Relaxed structures: Fm-3m Pd(100) on R-3 Pd20Te7(11-20)

10 cells of Pd(100) on 1 of Pd20Te7(11-20), with [010] along [1-10-1]; the film is strained by +3.3% and −1.5% in the plane and −1.2% along its normal. The learned potential PET-MAD placed the film on the substrate, for up to three pairs of terminations. DFT then relaxed up to 6 Å on each side of the interface, with the rest of the substrate held and the rest of the film rigid, and the same atoms of each slab alone.

The interface (Pd100Te14), relaxed in r2SCAN+rVV10:
114
Lattice="7.8188 0 0 -2.4112 9.8793 0 0 0 35.84" pbc="T T F"
Te 5.49 1.684 6.929
Pd 1.626 9.336 7.071
Pd -0.935 4.033 7.17
Te -1.067 9.033 7.649
Pd 5.165 6.435 7.88
Pd 0.083 6.619 7.903
Pd 2.405 1.54 8.106
Pd 4.167 9.136 8.197
Pd 4.318 3.719 8.257
Te 2.654 6.909 8.322
Pd 1.471 4.257 8.636
Pd -0.253 1.819 8.718
Pd 4.792 1.136 9.436
Te -1.17 4.934 9.546
Pd 0.891 8.761 9.567
Pd -1.752 7.901 10.081
Te 2.86 2.949 10.389
Pd 3.959 5.57 10.382
Pd 1.14 6.125 10.747
Pd 1.564 0.723 10.787
Pd 3.312 8.273 10.834
Te 6.73 0.868 11.078
Pd 0.296 3.32 11.246
Pd 5.286 3.235 11.391
Te 0.172 8.221 11.986
Pd 4.133 0.46 12.175
Pd -1.324 5.799 12.185
Pd 5.526 9.02 12.646
Pd 2.534 4.408 12.68
Te 4.051 6.597 12.799
Pd 1.291 1.686 13.505
Pd 6.282 1.619 13.604
Te 0.03 4.134 13.743
Pd 0.879 6.583 13.935
Pd 5.056 4.178 14.049
Pd 3.07 8.701 14.07
Te 3.764 1.922 14.538
Pd 0.208 9.223 14.537
Pd 5.967 7.103 14.806
Pd 3.256 6.029 15.142
Te 5.297 9.776 15.222
Pd 2.007 3.593 15.474
Pd 6.933 3.136 15.9
Pd 4.785 0.296 16.255
Pd 0.115 5.739 16.537
Pd 3.981 7.94 16.955
Te 5.312 5.634 17.055
Te 1.354 7.916 17.144
Pd 2.503 1.199 17.245
Pd 4.572 3.076 17.195
Pd -1.175 8.657 17.156
Pd 6.992 0.914 17.508
Pd 2.662 5.169 17.598
Te 0.836 3.091 17.837
Pd 4.794 0.987 19.212
Pd 6.546 3.029 19.331
Pd -1.365 6.965 19.251
Pd 0.491 8.996 19.34
Pd 2.86 2.975 19.447
Pd 0.623 5.12 19.397
Pd 2.567 7.104 19.39
Pd 4.506 8.932 19.43
Pd 0.938 0.994 19.518
Pd 4.63 4.998 19.461
Pd 6.729 1.058 21.325
Pd 0.775 3.051 21.313
Pd 2.65 5.029 21.317
Pd 6.561 5.024 21.344
Pd 0.596 7.008 21.314
Pd 4.527 6.996 21.327
Pd 2.482 8.989 21.311
Pd 2.909 1.026 21.356
Pd 4.741 3.001 21.355
Pd -1.398 8.923 21.361
Pd 0.896 1.063 23.228
Pd 2.747 3.042 23.239
Pd 0.713 5.014 23.24
Pd 4.608 5.011 23.241
Pd 2.573 6.993 23.24
Pd 4.813 1.051 23.271
Pd 6.677 3.038 23.257
Pd -1.332 6.975 23.262
Pd 0.535 8.957 23.261
Pd 4.441 8.96 23.25
Pd 2.85 1.059 25.154
Pd 6.76 1.059 25.154
Pd 0.804 3.034 25.154
Pd 4.714 3.034 25.154
Pd 2.668 5.01 25.154
Pd 6.577 5.01 25.154
Pd 0.622 6.986 25.154
Pd 4.531 6.986 25.154
Pd -1.424 8.962 25.154
Pd 2.485 8.962 25.154
Pd 0.895 1.058 27.057
Pd 4.804 1.058 27.057
Pd 2.758 3.034 27.057
Pd 6.668 3.034 27.057
Pd 0.712 5.01 27.057
Pd 4.622 5.01 27.057
Pd -1.334 6.985 27.057
Pd 2.576 6.985 27.057
Pd 0.53 8.961 27.057
Pd 4.439 8.961 27.057
Pd 2.849 1.057 28.949
Pd 6.759 1.057 28.949
Pd 0.803 3.033 28.949
Pd 4.713 3.033 28.949
Pd 2.667 5.008 28.949
Pd 6.576 5.008 28.949
Pd 0.621 6.984 28.949
Pd 4.53 6.984 28.949
Pd -1.425 8.96 28.949
Pd 2.484 8.96 28.949

The strained slab of Fm-3m Pd(100) alone (Pd60), relaxed in r2SCAN+rVV10:
60
Lattice="7.8188 0 0 -2.4112 9.8793 0 0 0 23.04" pbc="T T F"
Pd 0.904 1.065 6.772
Pd 4.81 1.071 6.773
Pd 2.767 3.04 6.772
Pd 6.675 3.043 6.773
Pd 0.721 5.017 6.772
Pd 4.628 5.017 6.772
Pd -1.326 6.993 6.774
Pd 2.584 6.993 6.772
Pd 0.538 8.969 6.773
Pd 4.443 8.973 6.772
Pd 2.857 1.065 8.666
Pd 6.767 1.068 8.665
Pd 0.812 3.042 8.665
Pd 4.719 3.043 8.667
Pd 2.673 5.019 8.667
Pd 6.584 5.018 8.665
Pd 0.629 6.994 8.666
Pd 4.536 6.994 8.664
Pd -1.419 8.97 8.664
Pd 2.491 8.971 8.666
Pd 0.901 1.066 10.569
Pd 4.812 1.066 10.57
Pd 2.765 3.041 10.57
Pd 6.675 3.042 10.569
Pd 0.719 5.018 10.57
Pd 4.629 5.017 10.568
Pd -1.328 6.993 10.567
Pd 2.583 6.994 10.57
Pd 0.535 8.969 10.57
Pd 4.446 8.969 10.568
Pd 2.857 1.065 12.473
Pd 6.767 1.065 12.473
Pd 0.811 3.041 12.473
Pd 4.721 3.041 12.473
Pd 2.675 5.017 12.473
Pd 6.584 5.017 12.473
Pd 0.629 6.993 12.473
Pd 4.538 6.993 12.473
Pd -1.417 8.969 12.473
Pd 2.492 8.969 12.473
Pd 0.902 1.064 14.376
Pd 4.811 1.064 14.376
Pd 2.765 3.04 14.376
Pd 6.674 3.04 14.376
Pd 0.719 5.016 14.376
Pd 4.628 5.016 14.376
Pd -1.327 6.992 14.376
Pd 2.583 6.992 14.376
Pd 0.537 8.968 14.376
Pd 4.446 8.968 14.376
Pd 2.856 1.063 16.268
Pd 6.765 1.063 16.268
Pd 0.81 3.039 16.268
Pd 4.719 3.039 16.268
Pd 2.674 5.015 16.268
Pd 6.583 5.015 16.268
Pd 0.627 6.991 16.268
Pd 4.537 6.991 16.268
Pd -1.419 8.967 16.268
Pd 2.491 8.967 16.268

The interface (Pd100Te14), relaxed in r2SCAN+rVV10:
114
Lattice="7.8188 0 0 -2.4112 9.8793 0 0 0 35.84" pbc="T T F"
Te -0.136 4.087 7.018
Pd 6.239 1.533 7.227
Pd 1.099 1.626 7.44
Pd 1.11 6.403 7.479
Te 3.704 1.841 7.646
Pd 2.878 8.741 7.56
Pd 5.15 4.129 7.817
Pd 0.204 9.137 7.933
Pd -1.538 6.748 7.983
Te 5.364 9.26 8.146
Pd 2.196 3.949 8.534
Pd 3.577 6.273 8.608
Pd -0.512 2.896 9.406
Pd 5.205 0.745 9.672
Te 1.633 7.822 9.722
Pd 2.372 1.218 9.991
Pd 0.309 5.61 10.056
Pd 4.291 3.379 10.341
Te 5.436 5.771 10.301
Pd 4.128 8.333 10.546
Pd -0.95 8.36 10.488
Te 1.405 3.287 11.187
Pd -0.096 0.891 11.39
Pd 2.831 5.53 11.403
Pd 6.732 4.08 11.884
Pd 1.275 9.419 11.894
Te 5.236 1.658 12.083
Pd 5.003 6.634 12.728
Pd 0.022 6.658 12.731
Te -1.318 9.072 13.044
Pd 2.22 1.627 13.183
Pd 3.839 9.368 13.321
Pd 4.285 3.759 13.352
Pd 1.421 4.322 13.61
Te 2.488 7.102 13.602
Pd 7.144 2.337 13.944
Te 6.584 4.815 14.559
Pd 0.822 9.032 14.671
Pd 4.81 1.327 15.054
Pd -1.598 7.428 15.088
Pd 3.988 5.715 15.287
Pd 0.603 0.491 15.362
Te 2.671 2.946 15.513
Pd 0.897 6.154 15.619
Pd 3.617 8.661 15.991
Pd 0.532 2.96 17.074
Pd 2.734 0.922 17.199
Te 6.484 1.127 17.247
Pd 4.642 3.109 17.24
Pd 6.565 5.119 17.168
Te 1.13 8.216 17.173
Pd 2.451 4.872 17.4
Pd -1.458 8.694 17.438
Te 4.51 6.769 17.654
Pd 0.717 1.024 19.201
Pd 4.631 1.078 19.237
Pd 6.549 3.021 19.237
Pd 2.34 6.942 19.215
Pd 4.203 8.979 19.154
Pd 2.571 2.934 19.266
Pd 0.553 4.924 19.274
Pd 4.499 4.865 19.359
Pd -1.372 6.858 19.41
Pd 0.362 8.999 19.452
Pd 6.601 1.02 21.195
Pd 0.652 2.967 21.228
Pd 4.566 2.975 21.247
Pd 2.503 4.945 21.217
Pd 4.333 6.964 21.196
Pd -1.638 8.945 21.224
Pd 2.351 8.945 21.227
Pd 2.676 1.057 21.253
Pd 6.463 4.923 21.273
Pd 0.516 6.917 21.267
Pd 4.473 4.979 23.137
Pd -1.498 6.956 23.131
Pd 0.367 8.926 23.133
Pd 0.729 1.019 23.155
Pd 4.657 1.01 23.157
Pd 2.611 2.998 23.168
Pd 6.515 2.982 23.159
Pd 0.57 4.96 23.168
Pd 2.437 6.941 23.156
Pd 4.278 8.925 23.157
Pd 2.697 1.018 25.055
Pd 6.607 1.018 25.055
Pd 0.651 2.994 25.055
Pd 4.561 2.994 25.055
Pd 2.515 4.97 25.055
Pd 6.424 4.97 25.055
Pd 0.469 6.946 25.055
Pd 4.378 6.946 25.055
Pd -1.577 8.922 25.055
Pd 2.332 8.922 25.055
Pd 0.742 1.018 26.959
Pd 4.651 1.018 26.959
Pd 2.605 2.993 26.959
Pd 6.514 2.993 26.959
Pd 0.559 4.969 26.959
Pd 4.468 4.969 26.959
Pd -1.487 6.945 26.959
Pd 2.422 6.945 26.959
Pd 0.376 8.921 26.959
Pd 4.286 8.921 26.959
Pd 2.696 1.017 28.851
Pd 6.605 1.017 28.851
Pd 0.65 2.992 28.851
Pd 4.559 2.992 28.851
Pd 2.513 4.968 28.851
Pd 6.423 4.968 28.851
Pd 0.467 6.944 28.851
Pd 4.377 6.944 28.851
Pd -1.579 8.92 28.851
Pd 2.331 8.92 28.851

The interface (Pd100Te14), relaxed in r2SCAN+rVV10:
114
Lattice="7.8188 0 0 -2.4112 9.8793 0 0 0 35.84" pbc="T T F"
Te 1.383 3.318 6.819
Pd -0.074 1.157 7.275
Pd 3.034 5.218 7.492
Te 5.188 1.668 7.565
Pd 6.842 3.92 7.744
Pd 1.655 9.185 7.804
Te -1.085 8.837 8.164
Pd 0.271 6.449 8.392
Pd 5.268 6.494 8.561
Pd 2.313 1.481 8.677
Pd 4.259 9.234 9.082
Pd 4.472 3.679 9.171
Te 2.725 7.095 9.2
Pd 1.426 4.114 9.45
Pd -0.429 2.032 9.78
Pd 4.664 1.041 10.161
Te -1.159 4.958 10.247
Pd 0.652 8.72 10.228
Pd -1.824 7.754 10.943
Te 2.866 2.91 11.24
Pd 4 5.608 11.155
Pd 1.159 6.124 11.438
Pd 1.532 0.725 11.553
Pd 3.183 8.274 11.627
Te 6.654 0.815 11.87
Pd 5.305 3.261 12.109
Pd 0.317 3.396 12.079
Pd -1.262 5.766 12.848
Te 0.172 8.221 12.764
Pd 4.036 0.569 12.867
Pd 2.518 4.515 13.41
Pd 5.514 9.037 13.491
Te 4.106 6.609 13.604
Pd 1.198 1.64 14.275
Pd 6.256 1.53 14.404
Te -0.083 4.162 14.629
Pd 5.079 4.173 14.731
Pd 2.988 8.713 14.672
Pd 1.038 6.568 14.752
Te 3.732 1.965 15.152
Pd 0.197 9.29 15.158
Pd -1.68 6.974 15.315
Pd 2.006 3.692 16.069
Pd 3.566 6.066 16.14
Te -0.039 1.056 16.703
Pd 4.637 8.525 17.025
Pd 5.164 0.906 17.11
Te 2.022 8.189 17.092
Pd 2.396 1.225 17.41
Pd 4.287 3.508 17.442
Pd -0.495 3.583 17.371
Pd 1.313 5.741 17.548
Pd -0.514 8.062 17.509
Te 5.734 5.753 17.708
Pd 1.869 3.518 19.218
Pd -0.012 1.574 19.311
Pd 3.628 5.599 19.295
Pd 3.514 9.526 19.435
Pd 3.963 1.588 19.541
Pd 5.531 7.645 19.519
Pd 5.784 3.515 19.615
Pd -0.276 5.553 19.589
Pd 1.583 7.608 19.555
Pd -0.382 9.603 19.616
Pd 5.893 1.595 21.447
Pd 1.924 1.666 21.409
Pd -0.034 3.546 21.397
Pd 3.745 3.623 21.376
Pd 1.783 5.532 21.353
Pd 5.586 5.582 21.426
Pd 3.596 7.54 21.407
Pd 5.45 9.552 21.443
Pd -0.32 7.553 21.472
Pd 1.592 9.536 21.468
Pd 3.891 1.643 23.333
Pd 1.844 3.603 23.346
Pd 5.753 3.604 23.306
Pd -0.203 5.553 23.311
Pd 3.696 5.567 23.341
Pd 1.659 7.523 23.33
Pd 5.559 7.546 23.347
Pd -0.387 9.541 23.34
Pd -0.017 1.634 23.361
Pd 3.523 9.517 23.353
Pd 1.933 1.622 25.242
Pd 5.842 1.622 25.242
Pd -0.113 3.598 25.242
Pd 3.796 3.598 25.242
Pd 1.75 5.574 25.242
Pd 5.659 5.574 25.242
Pd -0.296 7.549 25.242
Pd 3.613 7.549 25.242
Pd 1.567 9.525 25.242
Pd 5.477 9.525 25.242
Pd -0.023 1.621 27.145
Pd 3.886 1.621 27.145
Pd 1.84 3.597 27.145
Pd 5.75 3.597 27.145
Pd -0.206 5.573 27.145
Pd 3.704 5.573 27.145
Pd 1.658 7.549 27.145
Pd 5.567 7.549 27.145
Pd -0.388 9.524 27.145
Pd 3.521 9.524 27.145
Pd 1.931 1.62 29.037
Pd 5.841 1.62 29.037
Pd -0.115 3.596 29.037
Pd 3.795 3.596 29.037
Pd 1.749 5.572 29.037
Pd 5.658 5.572 29.037
Pd -0.297 7.548 29.037
Pd 3.612 7.548 29.037
Pd 1.566 9.524 29.037
Pd 5.476 9.524 29.037
